Relaxed crystal structures

Mn2Ga5 (P4/mbm), relaxed in r2SCAN:
{"group": "P4/mbm", "cell": {"a": 8.782, "c": 2.696}, "sites": [["Mn", "4g", 0.1793, 0.6793, 0], ["Ga", "2c", 0, 0.5, 0.5], ["Ga", "8j", 0.0639, 0.2064, 0.5]]}

Mg2MnGa3 (Cmcm), relaxed in r2SCAN:
{"group": "Cmcm", "cell": {"a": 5.459, "b": 8.745, "c": 8.52}, "sites": [["Mg", "8f", 0, 0.3271, 0.0654], ["Mn", "4c", 0, 0.8411, 0.25], ["Ga", "4a", 0, 0, 0], ["Ga", "8g", 0.2344, 0.5895, 0.25]]}
